Relaxed structures: I-42d AgAlTe2(110) on I41/amd ZrSiO4(110)

2 cells of AgAlTe2(110) on 4 of ZrSiO4(110), with [1-10] along [1-10]; the film is strained by +4.2% and −0.4% in the plane and −1.1% along its normal. The learned potential PET-MAD placed the film on the substrate, for up to three pairs of terminations. DFT then relaxed up to 6 Å on each side of the interface, with the rest of the substrate held and the rest of the film rigid, and the same atoms of each slab alone.

The strained slab of I-42d AgAlTe2(110) alone (18 Ag, 18 Al and 36 Te atoms), relaxed in r2SCAN+rVV10:
72
Lattice="-7.8639 5.0422 0 -6.466 -10.0844 0 0 0 32" pbc="T T F"
Te -10.719 -3.937 6.625
Te -3.554 -1.415 6.625
Te -7.063 -6.274 7.218
Te -7.762 1.289 7.218
Al -8.492 -4.142 7.792
Ag -12.13 -1.916 7.805
Al -1.327 -1.621 7.791
Ag -4.965 0.605 7.805
Ag -11.419 -4.793 9.144
Ag -4.253 -2.272 9.144
Te -6.534 -9.966 9.254
Te -7.232 -2.403 9.255
Al -7.757 -7.6 9.355
Al -8.456 -0.037 9.354
Te -10.413 -7.524 9.464
Te -3.248 -5.003 9.464
Te -6.831 -6.339 11.495
Ag -8.091 -3.81 11.532
Ag -0.926 -1.289 11.532
Te -7.53 1.225 11.495
Al -4.178 -6.255 11.577
Al -4.877 1.309 11.577
Te -10.935 -3.636 11.65
Te -3.771 -1.115 11.65
Te -10.596 -7.429 13.701
Te -3.432 -4.907 13.701
Ag -7.768 -7.577 13.801
Al -11.685 -5.01 13.785
Al -4.52 -2.489 13.785
Ag -8.467 -0.014 13.801
Te -7.178 -2.535 13.864
Te -0.013 -0.014 13.864
Te -10.76 -3.796 15.927
Te -3.595 -1.275 15.927
Ag -4.184 -6.321 15.99
Al -8.101 -3.75 16.005
Al -0.936 -1.229 16.005
Ag -4.883 1.242 15.99
Te -7.012 -6.168 16.089
Te -7.711 1.395 16.089
Te -6.665 -9.95 18.132
Te -7.363 -2.386 18.132
Al -7.753 -7.531 18.216
Ag -11.7 -5.056 18.232
Ag -4.535 -2.535 18.232
Al -8.452 0.032 18.216
Te -3.246 -5.056 18.295
Te -3.945 2.507 18.295
Te -6.828 -6.317 20.358
Al -4.17 -6.271 20.436
Ag -8.116 -3.8 20.421
Ag -0.951 -1.279 20.421
Te -7.527 1.246 20.358
Al -4.868 1.292 20.436
Te -10.944 -3.647 20.52
Te -3.779 -1.126 20.52
Te -10.58 -7.428 22.536
Te -3.415 -4.907 22.536
Al -11.738 -5.044 22.631
Al -4.573 -2.522 22.631
Te -6.532 -9.966 22.721
Te -7.231 -2.403 22.721
Ag -7.699 -7.202 22.877
Ag -8.398 0.361 22.877
Ag -4.747 -6.687 24.202
Al -8.27 -4.261 24.209
Ag -5.446 0.876 24.202
Al -8.969 3.302 24.209
Te -10.808 -3.884 24.778
Te -3.643 -1.363 24.778
Te -7.178 -6.19 25.399
Te -7.877 1.374 25.399
